Relaxed structures from a DFT study of these cases:
- tricarbonyl(trimethylenemethane)ruthenium adsorbed on a full inhibitor layer of acetylacetone (enol) (bound by Hacac → C5H7O2* + ½ H2; 2.7 per nm²) on bare W(110)
- the reaction [C5H7O2]* + Ru(tmm)(CO)3 → [C5H7O2]Ru(tmm)(CO)2* + CO (Ru(tmm)(CO)3 = tricarbonyl(trimethylenemethane)ruthenium) at a full inhibitor layer of acetylacetone (enol) (bound by Hacac → C5H7O2* + ½ H2; 2.7 per nm²) on bare W(110)
- the reaction Ru(tmm)(CO)3 → C7H5O3Ru* + H* (by C-H scission; Ru(tmm)(CO)3 = tricarbonyl(trimethylenemethane)ruthenium) at a full inhibitor layer of acetylacetone (enol) (bound by Hacac → C5H7O2* + ½ H2; 2.7 per nm²) on bare W(110)
- tricarbonyl(trimethylenemethane)ruthenium adsorbed on a full inhibitor layer of acetylacetone (enol) (bound by Hacac → C5H7O2* + ½ H2; 2.7 per nm²), less one molecule per cell, on bare W(110)
- the reaction Ru(tmm)(CO)3 → C7H5O3Ru* + H* (by C-H scission; Ru(tmm)(CO)3 = tricarbonyl(trimethylenemethane)ruthenium) at a full inhibitor layer of acetylacetone (enol) (bound by Hacac → C5H7O2* + ½ H2; 2.7 per nm²), less one molecule per cell, on bare W(110)

They can include metastable forms and reference structures, such as a clean host or a free molecule. Learned potentials proposed many of the starting structures, and made any amorphous part.

A slab (C27H34O11RuW84), relaxed in r2SCAN+rVV10 with the first 42 atoms held:
157
Lattice="12.9382 0 0 -5.9863 11.47 0 0 0 30" pbc="T T F"
W 3.862 0.273 6
W 11.586 0.819 6
W 6.373 1.365 6
W 1.159 1.912 6
W 8.883 2.458 6
W 3.669 3.004 6
W -1.545 3.55 6
W 6.179 4.096 6
W 0.965 4.643 6
W 8.69 5.189 6
W 3.476 5.735 6
W -1.738 6.281 6
W 5.986 6.827 6
W 0.772 7.374 6
W 8.497 7.92 6
W 3.283 8.466 6
W -1.931 9.012 6
W 5.793 9.558 6
W 0.579 10.104 6
W -4.635 10.651 6
W 3.09 11.197 6
W 0 0 8.235
W 7.724 0.546 8.235
W 2.51 1.092 8.235
W 10.235 1.639 8.235
W 5.021 2.185 8.235
W -0.193 2.731 8.235
W 7.531 3.277 8.235
W 2.317 3.823 8.235
W 10.042 4.37 8.235
W 4.828 4.916 8.235
W -0.386 5.462 8.235
W 7.338 6.008 8.235
W 2.124 6.554 8.235
W -3.09 7.101 8.235
W 4.635 7.647 8.235
W -0.579 8.193 8.235
W 7.145 8.739 8.235
W 1.931 9.285 8.235
W -3.283 9.832 8.235
W 4.441 10.378 8.235
W -0.772 10.924 8.235
W 8.7 5.168 10.421
W 3.258 8.462 10.442
W 3.857 0.302 10.478
W 11.591 0.834 10.472
W 6.383 1.362 10.466
W 1.157 1.89 10.467
W 8.86 2.466 10.461
W 3.665 3.007 10.457
W -1.549 3.531 10.506
W 6.183 4.088 10.496
W 0.958 4.632 10.458
W 3.462 5.754 10.453
W -1.749 6.29 10.485
W 5.997 6.844 10.47
W 0.771 7.368 10.474
W 8.497 7.92 10.518
W -1.917 9.014 10.467
W 5.781 9.552 10.48
W 0.583 10.106 10.48
W -4.646 10.624 10.51
W 3.094 11.211 10.456
W 4.407 10.376 12.539
W 2.317 3.795 12.626
W 4.809 4.961 12.604
W -0.356 5.47 12.618
W 7.43 5.914 12.611
W 1.934 9.319 12.596
W -3.21 9.855 12.594
W 7.784 0.503 12.7
W 2.529 1.105 12.68
W 10.162 1.677 12.693
W -0.106 2.725 12.663
W 10.018 4.411 12.691
W 2.138 6.428 12.676
W -3.132 7.126 12.674
W 4.597 7.668 12.69
W -0.512 8.145 12.692
W -0.704 10.921 12.685
W 4.985 2.234 12.751
W 7.531 3.212 12.75
W 6.974 11.38 12.776
W 7.02 8.674 12.92
C 5.952 6.37 14.026
O 12.104 1.476 14.121
O -0.353 4.145 14.235
O 3.061 7.503 14.241
O -3.401 8.618 14.236
O 0.789 8.728 14.316
O -3.274 11.221 14.27
O 2.152 5.037 14.397
O 5.748 7.676 14.435
C 4.373 2.029 14.648
C 10.413 3.108 14.607
C -0.402 9.382 14.63
C -4.626 11.341 14.634
C 10.823 1.689 14.718
C -1.687 4.313 14.651
Ru 6.094 4.447 14.731
C 8.219 8.725 14.733
C 7.558 10.07 14.692
O 7.892 0.008 14.796
H 8.043 2.357 14.759
C -0.348 10.869 14.839
H 9.55 3.262 15.245
C 7.265 2.786 15.433
H 8.457 5.338 15.422
H -1.454 7.653 15.421
H 6.766 10.104 15.438
H -1.224 11.141 15.424
C 2.925 7.534 15.547
C 0.891 11.23 15.49
H 1.525 1.768 15.604
C 2.034 5.251 15.673
C -1.109 8.633 15.743
H 3.257 9.623 15.68
C 1.233 0.751 15.844
O 4.08 1.819 15.762
H 6.661 1.948 15.758
C -1.701 5.087 15.945
H -0.932 5.858 15.913
H 4.803 11.351 15.858
C 10.587 0.947 15.988
C 7.69 5.003 16.117
H -2.666 5.547 16.149
H 8.751 7.193 16.106
C 8.133 8.084 16.087
H -1.963 9.192 16.111
H 0.218 0.759 16.228
H 0.779 3.628 16.187
C 2.298 6.506 16.223
H 4.601 8.628 16.238
C 3.511 8.713 16.233
H 9.544 1.067 16.272
C 5.094 4.513 16.317
H 7.113 7.816 16.352
H 2.494 3.365 16.515
C 1.691 4.103 16.546
H 1.909 0.377 16.621
C 7.791 3.609 16.559
H -0.387 8.479 16.554
H 11.206 1.337 16.805
H -1.472 4.414 16.78
H -4.42 8.78 16.842
H 7.494 5.724 16.904
C 1.006 11.169 16.976
H 7.973 0.021 17.318
O 4.584 4.608 17.349
H 2.188 6.608 17.294
H 3.157 8.784 17.261
H 0.825 10.141 17.306
H 6.215 0.317 17.431
H 1.566 4.426 17.578
C 7.981 3.194 17.821
H 7.888 2.153 18.103
H 8.177 3.908 18.614

A slab (C27H34O11RuW84), relaxed in r2SCAN+rVV10 with the first 42 atoms held:
157
Lattice="12.9382 0 0 -5.9863 11.47 0 0 0 30" pbc="T T F"
W 3.862 0.273 6
W 11.586 0.819 6
W 6.373 1.365 6
W 1.159 1.912 6
W 8.883 2.458 6
W 3.669 3.004 6
W -1.545 3.55 6
W 6.179 4.096 6
W 0.965 4.643 6
W 8.69 5.189 6
W 3.476 5.735 6
W -1.738 6.281 6
W 5.986 6.827 6
W 0.772 7.374 6
W 8.497 7.92 6
W 3.283 8.466 6
W -1.931 9.012 6
W 5.793 9.558 6
W 0.579 10.104 6
W -4.635 10.651 6
W 3.09 11.197 6
W 0 0 8.235
W 7.724 0.546 8.235
W 2.51 1.092 8.235
W 10.235 1.639 8.235
W 5.021 2.185 8.235
W -0.193 2.731 8.235
W 7.531 3.277 8.235
W 2.317 3.823 8.235
W 10.042 4.37 8.235
W 4.828 4.916 8.235
W -0.386 5.462 8.235
W 7.338 6.008 8.235
W 2.124 6.554 8.235
W -3.09 7.101 8.235
W 4.635 7.647 8.235
W -0.579 8.193 8.235
W 7.145 8.739 8.235
W 1.931 9.285 8.235
W -3.283 9.832 8.235
W 4.441 10.378 8.235
W -0.772 10.924 8.235
W 0.764 7.381 10.447
W 5.784 9.563 10.441
W 0.563 10.114 10.414
W 3.089 11.183 10.447
W 3.86 0.274 10.491
W 11.587 0.82 10.457
W 6.376 1.361 10.476
W 1.15 1.883 10.49
W 8.86 2.465 10.468
W 3.661 3.007 10.485
W -1.544 3.534 10.494
W 6.164 4.08 10.488
W 0.95 4.645 10.459
W 8.666 5.182 10.456
W 3.473 5.731 10.545
W -1.755 6.258 10.461
W 5.984 6.813 10.461
W 8.519 7.923 10.497
W 3.276 8.442 10.475
W -1.921 8.999 10.456
W -4.628 10.633 10.515
W 7.758 0.507 12.599
W 2.528 1.018 12.633
W 10.206 1.601 12.646
W -0.376 5.487 12.612
W 7.341 5.958 12.604
W -0.559 8.175 12.571
W 7.087 8.694 12.617
W 1.922 9.281 12.65
W 4.484 10.38 12.578
W -0.713 10.908 12.646
W -0.148 2.762 12.707
W 7.518 3.257 12.683
W 2.247 3.743 12.684
W 9.978 4.376 12.688
W -3.079 7.093 12.68
W 4.68 7.656 12.74
W -3.117 9.806 12.73
W 5.019 2.142 12.776
W 4.904 4.977 12.759
W 2.022 6.483 12.781
W 6.934 11.405 12.82
C 3.286 9.139 14.011
O 12.041 1.523 14.165
O 4.243 3.652 14.189
O -0.63 4.201 14.239
O 7.704 1.782 14.259
O 4.278 6.308 14.288
O -3.515 8.426 14.303
O -3.57 11.185 14.282
O 4.457 9.132 14.529
C 6.372 2.025 14.649
C 2.277 5.006 14.639
C 8.044 8.437 14.625
C 5.519 0.786 14.711
C 10.732 1.657 14.719
C 10.245 3.025 14.723
C 2.916 3.684 14.732
C -1.986 4.294 14.685
C 7.425 9.747 14.724
C -4.926 11.096 14.732
C 2.915 6.32 14.764
H 4.485 1.047 14.986
H 9.297 3.084 15.249
H 1.328 4.973 15.169
H 7.93 6.387 15.281
H 6.502 9.702 15.293
H -2.011 10.248 15.437
H 6.829 3.887 15.65
H -1.74 6.219 15.609
C 7.658 7.391 15.635
H 4.759 11.19 15.587
C -0.104 11.225 15.719
C 10.391 0.724 15.823
H 6.582 7.41 15.813
H 9.306 0.674 15.934
H 0.84 1.454 15.852
C 6.391 2.908 15.872
C -2.106 5.22 15.863
C 0.862 0.382 16.016
H 3.09 1.955 16.036
H -0.694 9.215 16.05
C 2.811 3.008 16.061
C 2.74 6.997 16.091
H 3.063 8.034 16.099
C -1.143 10.21 16.084
H 9.79 5.303 16.172
H 5.399 3.068 16.277
O 0.971 11.273 16.339
H 1.789 3.084 16.427
H 1.682 6.978 16.356
H 12.863 0.094 16.486
H 7.001 2.408 16.634
H 8.183 7.563 16.583
H 1.673 0.137 16.71
H -1.525 4.84 16.712
H 10.832 1.043 16.775
H 3.45 3.525 16.785
H 3.293 6.453 16.868
H -1.449 10.384 17.12
H 3.943 10.302 17.38
H 9.156 1.145 18.165
C 0.556 8.755 18.319
C 3.461 9.909 18.264
O 0.145 7.676 18.377
Ru 1.285 10.479 18.431
H 3.664 8.87 18.496
C 8.708 0.645 19.013
C -0.251 11.292 19.142
C 3.117 10.784 19.337
O 4.839 0.315 19.675
H 8.353 1.285 19.811
C 2.27 10.163 20.327
H 2.443 9.122 20.574
H 1.889 10.774 21.137

A slab (C26H34O10RuW84), relaxed in r2SCAN+rVV10 with the first 42 atoms held:
155
Lattice="12.9382 0 0 -5.9863 11.47 0 0 0 30" pbc="T T F"
W 3.862 0.273 6
W 11.586 0.819 6
W 6.373 1.365 6
W 1.159 1.912 6
W 8.883 2.458 6
W 3.669 3.004 6
W -1.545 3.55 6
W 6.179 4.096 6
W 0.965 4.643 6
W 8.69 5.189 6
W 3.476 5.735 6
W -1.738 6.281 6
W 5.986 6.827 6
W 0.772 7.374 6
W 8.497 7.92 6
W 3.283 8.466 6
W -1.931 9.012 6
W 5.793 9.558 6
W 0.579 10.104 6
W -4.635 10.651 6
W 3.09 11.197 6
W 0 0 8.235
W 7.724 0.546 8.235
W 2.51 1.092 8.235
W 10.235 1.639 8.235
W 5.021 2.185 8.235
W -0.193 2.731 8.235
W 7.531 3.277 8.235
W 2.317 3.823 8.235
W 10.042 4.37 8.235
W 4.828 4.916 8.235
W -0.386 5.462 8.235
W 7.338 6.008 8.235
W 2.124 6.554 8.235
W -3.09 7.101 8.235
W 4.635 7.647 8.235
W -0.579 8.193 8.235
W 7.145 8.739 8.235
W 1.931 9.285 8.235
W -3.283 9.832 8.235
W 4.441 10.378 8.235
W -0.772 10.924 8.235
W 0.75 7.371 10.425
W 5.78 9.563 10.448
W 3.105 11.194 10.448
W 3.863 0.267 10.487
W 11.596 0.823 10.454
W 6.375 1.354 10.492
W 1.153 1.895 10.492
W 8.861 2.465 10.475
W 3.657 3.005 10.478
W -1.543 3.536 10.496
W 6.169 4.071 10.488
W 0.944 4.645 10.459
W 8.667 5.187 10.454
W 3.475 5.718 10.505
W -1.753 6.26 10.464
W 5.98 6.827 10.471
W 8.519 7.925 10.502
W 3.271 8.456 10.453
W -1.917 9.004 10.458
W 0.59 10.111 10.457
W -4.638 10.63 10.521
W 7.783 0.487 12.642
W 2.51 1.036 12.601
W 10.216 1.609 12.64
W -0.388 5.478 12.627
W 7.36 5.954 12.594
W 2.077 6.549 12.636
W -0.543 8.191 12.562
W 1.933 9.299 12.604
W 4.405 10.298 12.567
W -0.129 2.787 12.72
W 7.541 3.241 12.68
W 2.271 3.795 12.714
W 9.985 4.375 12.68
W 4.914 4.945 12.699
W -3.084 7.104 12.683
W 4.655 7.607 12.709
W 7.048 8.696 12.662
W -3.141 9.809 12.726
W -0.726 10.919 12.675
W 4.991 2.141 12.778
W 6.882 11.388 12.824
O 11.996 1.501 14.12
O 4.158 3.713 14.161
O -3.628 11.196 14.247
O 7.633 1.801 14.275
O -0.598 4.203 14.284
O -3.55 8.44 14.298
O 4.605 6.361 14.359
C 2.4 5.318 14.596
C 3.223 6.551 14.612
C 5.452 0.769 14.726
C 10.703 1.652 14.714
C 6.287 2.02 14.658
C -1.964 4.286 14.696
C 8.012 8.45 14.656
C -4.962 11.108 14.747
C 10.255 3.026 14.757
C 2.875 3.929 14.768
C 7.41 9.761 14.805
H 4.411 1.026 14.984
H 1.475 5.438 15.156
H 9.303 3.103 15.275
H 7.925 6.391 15.27
H 6.501 9.72 15.397
H 4.657 11.126 15.428
H -2.104 10.269 15.477
H 6.682 3.901 15.649
H -1.758 6.235 15.578
H 3.524 8.438 15.593
C 7.651 7.384 15.653
C -0.178 11.21 15.739
C 10.34 0.658 15.755
H 0.9 1.535 15.751
C -2.118 5.239 15.849
H 6.577 7.383 15.842
C 3 7.494 15.762
H 9.256 0.643 15.882
C 6.282 2.907 15.877
H 1.938 7.717 15.875
C 0.864 0.474 15.983
H 2.992 2.241 16.093
C 2.718 3.296 16.108
H 9.772 5.319 16.137
H -0.824 9.223 16.137
C -1.241 10.231 16.132
H 5.284 3.031 16.285
O 0.911 11.233 16.339
H 1.679 3.379 16.427
H -0.083 0.261 16.473
H 6.912 2.435 16.64
H 8.187 7.539 16.598
H 1.667 0.234 16.69
H 10.809 0.873 16.723
H -1.547 4.885 16.716
H 3.363 7.052 16.698
H 3.335 3.812 16.852
H -1.551 10.451 17.157
H 3.937 10.327 17.359
H 9.074 1.122 18.166
O 0.283 7.543 18.204
C 0.621 8.648 18.219
C 3.46 9.902 18.23
H 3.697 8.867 18.446
Ru 1.268 10.4 18.406
C 8.642 0.6 19.011
C -0.286 11.127 19.167
C 3.089 10.747 19.318
O 4.801 0.088 19.748
H 8.27 1.222 19.816
C 2.266 10.081 20.296
H 2.474 9.043 20.524
H 1.863 10.663 21.116

A slab (C22H27O9RuW84), relaxed in r2SCAN+rVV10 with the first 42 atoms held:
143
Lattice="12.9382 0 0 -5.9863 11.47 0 0 0 25" pbc="T T F"
W 3.862 0.273 6
W 11.586 0.819 6
W 6.373 1.365 6
W 1.159 1.912 6
W 8.883 2.458 6
W 3.669 3.004 6
W -1.545 3.55 6
W 6.179 4.096 6
W 0.965 4.643 6
W 8.69 5.189 6
W 3.476 5.735 6
W -1.738 6.281 6
W 5.986 6.827 6
W 0.772 7.374 6
W 8.497 7.92 6
W 3.283 8.466 6
W -1.931 9.012 6
W 5.793 9.558 6
W 0.579 10.104 6
W -4.635 10.651 6
W 3.09 11.197 6
W 0 0 8.235
W 7.724 0.546 8.235
W 2.51 1.092 8.235
W 10.235 1.639 8.235
W 5.021 2.185 8.235
W -0.193 2.731 8.235
W 7.531 3.277 8.235
W 2.317 3.823 8.235
W 10.042 4.37 8.235
W 4.828 4.916 8.235
W -0.386 5.462 8.235
W 7.338 6.008 8.235
W 2.124 6.554 8.235
W -3.09 7.101 8.235
W 4.635 7.647 8.235
W -0.579 8.193 8.235
W 7.145 8.739 8.235
W 1.931 9.285 8.235
W -3.283 9.832 8.235
W 4.441 10.378 8.235
W -0.772 10.924 8.235
W 3.838 0.275 10.447
W 3.655 2.995 10.448
W 8.669 5.2 10.435
W 3.502 5.715 10.437
W -1.926 9.007 10.427
W 5.788 9.562 10.446
W 11.583 0.824 10.468
W 6.379 1.345 10.501
W 1.143 1.896 10.49
W 8.862 2.473 10.465
W -1.533 3.557 10.517
W 6.17 4.079 10.476
W 0.956 4.627 10.471
W -1.749 6.279 10.478
W 5.993 6.816 10.461
W 0.766 7.367 10.472
W 8.502 7.931 10.492
W 3.293 8.465 10.483
W 0.602 10.105 10.491
W -4.639 10.638 10.51
W 3.09 11.195 10.483
W 2.572 1.09 12.621
W 7.551 3.288 12.636
W 10.008 4.419 12.636
W 4.819 4.926 12.65
W 7.252 5.974 12.614
W 2.153 6.477 12.551
W -3.187 7.11 12.632
W -0.573 8.166 12.609
W 4.457 10.374 12.623
W -0.784 10.855 12.631
W 10.209 1.653 12.699
W 5.024 2.103 12.681
W -0.121 2.826 12.725
W 2.366 3.782 12.652
W 4.617 7.646 12.706
W 7.079 8.735 12.671
W -3.14 9.812 12.691
W 7.855 0.548 12.755
W -0.388 5.446 12.807
W 6.952 11.42 12.792
W 1.898 9.236 12.859
C 1.055 7.531 14.032
O 11.995 1.548 14.127
O -3.452 11.217 14.245
O 7.406 1.995 14.259
O -3.538 8.487 14.277
C 3.903 9.068 14.258
O -0.437 4.146 14.448
O -0.209 7.064 14.364
O 1.399 10.765 14.354
C 5.385 0.681 14.615
C 10.264 3.167 14.57
H 4.566 4.269 14.633
C 3.466 4.491 14.566
C 6.029 2.011 14.667
C -1.808 4.373 14.674
C 8.034 8.576 14.666
C 7.459 9.924 14.718
O 4.359 10.172 14.738
C 0.017 10.817 14.69
C -4.812 11.242 14.672
C 10.723 1.776 14.763
H 3.05 3.516 14.9
Ru 2.819 7.583 15.035
H 4.438 0.673 15.149
H 9.337 3.289 15.127
H 6.539 9.943 15.299
H 7.854 6.588 15.48
C 3.225 5.509 15.632
H 1.308 1.677 15.665
H 1.082 5.297 15.746
H 5.272 6.166 15.661
H -1.587 6.205 15.812
C 7.695 7.63 15.781
H -0.032 8.949 15.768
C 1.071 0.635 15.901
H 6.296 3.779 15.859
C -2.061 5.228 15.89
C -0.378 9.975 15.868
C 5.918 2.758 15.967
H 9.804 5.368 16.022
H -1.466 9.963 15.952
C 10.504 1.163 16.106
C 4.3 6.312 16.115
H 6.653 7.751 16.071
H 10.881 0.149 16.162
C 1.952 5.783 16.17
H 0.076 0.602 16.334
H 9.43 1.122 16.296
H 4.887 2.803 16.319
H 1.786 0.272 16.649
C 2.567 8.604 16.605
H 6.516 2.248 16.732
H 8.332 7.837 16.651
H -1.665 4.72 16.778
H 0.045 10.395 16.787
H 10.971 1.779 16.883
H 1.869 6.108 17.199
H 4.306 6.624 17.153
O 2.464 9.282 17.529

A slab (C22H27O9RuW84), relaxed in r2SCAN+rVV10 with the first 42 atoms held:
143
Lattice="12.9382 0 0 -5.9863 11.47 0 0 0 25" pbc="T T F"
W 3.862 0.273 6
W 11.586 0.819 6
W 6.373 1.365 6
W 1.159 1.912 6
W 8.883 2.458 6
W 3.669 3.004 6
W -1.545 3.55 6
W 6.179 4.096 6
W 0.965 4.643 6
W 8.69 5.189 6
W 3.476 5.735 6
W -1.738 6.281 6
W 5.986 6.827 6
W 0.772 7.374 6
W 8.497 7.92 6
W 3.283 8.466 6
W -1.931 9.012 6
W 5.793 9.558 6
W 0.579 10.104 6
W -4.635 10.651 6
W 3.09 11.197 6
W 0 0 8.235
W 7.724 0.546 8.235
W 2.51 1.092 8.235
W 10.235 1.639 8.235
W 5.021 2.185 8.235
W -0.193 2.731 8.235
W 7.531 3.277 8.235
W 2.317 3.823 8.235
W 10.042 4.37 8.235
W 4.828 4.916 8.235
W -0.386 5.462 8.235
W 7.338 6.008 8.235
W 2.124 6.554 8.235
W -3.09 7.101 8.235
W 4.635 7.647 8.235
W -0.579 8.193 8.235
W 7.145 8.739 8.235
W 1.931 9.285 8.235
W -3.283 9.832 8.235
W 4.441 10.378 8.235
W -0.772 10.924 8.235
W 8.674 5.21 10.425
W 3.499 5.718 10.434
W -1.927 9.002 10.428
W 5.784 9.564 10.445
W 3.846 0.274 10.465
W 11.577 0.827 10.471
W 6.371 1.339 10.512
W 1.141 1.881 10.483
W 8.864 2.47 10.458
W 3.666 2.987 10.452
W -1.533 3.555 10.51
W 6.181 4.071 10.463
W 0.959 4.64 10.483
W -1.744 6.276 10.475
W 5.987 6.817 10.461
W 0.77 7.373 10.473
W 8.503 7.932 10.488
W 3.285 8.463 10.497
W 0.598 10.103 10.491
W -4.641 10.637 10.511
W 3.081 11.197 10.48
W 7.557 3.316 12.589
W 2.298 3.694 12.61
W 10.004 4.417 12.634
W 7.27 5.993 12.604
W 2.185 6.421 12.61
W -3.178 7.101 12.629
W -0.561 8.142 12.606
W 4.445 10.398 12.614
W -0.787 10.809 12.644
W 2.565 1.049 12.652
W 10.176 1.664 12.707
W -0.147 2.804 12.727
W 4.825 4.912 12.653
W 4.647 7.694 12.713
W 7.073 8.728 12.684
W -3.147 9.798 12.684
W 7.826 0.551 12.758
W 4.986 2.096 12.761
W -0.404 5.44 12.806
W 6.944 11.426 12.775
W 1.907 9.225 12.867
H 5.142 3.565 13.818
O 11.981 1.541 14.147
C 3.19 5.012 14.119
C 1.069 7.534 14.058
O 7.222 1.995 14.206
O -3.563 8.484 14.262
C 3.898 9.116 14.253
O 1.357 10.754 14.341
O -3.427 11.187 14.276
H 2.686 3.961 14.416
O -0.426 4.139 14.445
O -0.194 7.051 14.367
C 10.265 3.184 14.571
C -1.79 4.379 14.68
C 8.014 8.586 14.673
C 7.444 9.946 14.689
O 4.359 10.223 14.726
C -0.027 10.752 14.714
C -4.792 11.251 14.661
C 5.335 0.59 14.755
C 10.706 1.784 14.77
C 5.915 1.908 14.768
H 9.342 3.323 15.131
Ru 2.812 7.655 15.079
H 4.381 0.552 15.271
H 5.311 6.228 15.349
H 6.527 9.977 15.274
C 3.251 5.605 15.473
H 7.865 6.631 15.558
H 1.367 1.672 15.676
H 6.096 3.789 15.771
H -1.547 6.204 15.828
C 7.701 7.679 15.827
H -0.001 8.853 15.754
C 1.08 0.639 15.894
C -2.036 5.235 15.897
H 1.129 5.404 15.856
C 4.396 6.322 15.921
C -0.377 9.863 15.876
C 5.751 2.773 15.979
H 9.831 5.391 16.023
H -1.463 9.817 15.971
C 10.486 1.193 16.124
H 6.663 7.801 16.13
H 10.848 0.174 16.192
C 2.062 5.819 16.216
H 0.071 0.639 16.293
H 9.413 1.171 16.326
H 4.697 2.825 16.262
C 2.662 8.674 16.649
H 1.756 0.239 16.659
H 8.349 7.923 16.678
H 6.319 2.366 16.824
H -1.655 4.715 16.785
H 0.043 10.277 16.8
H 10.97 1.812 16.889
H 4.501 6.521 16.981
H 2.137 6.006 17.28
O 2.586 9.346 17.581
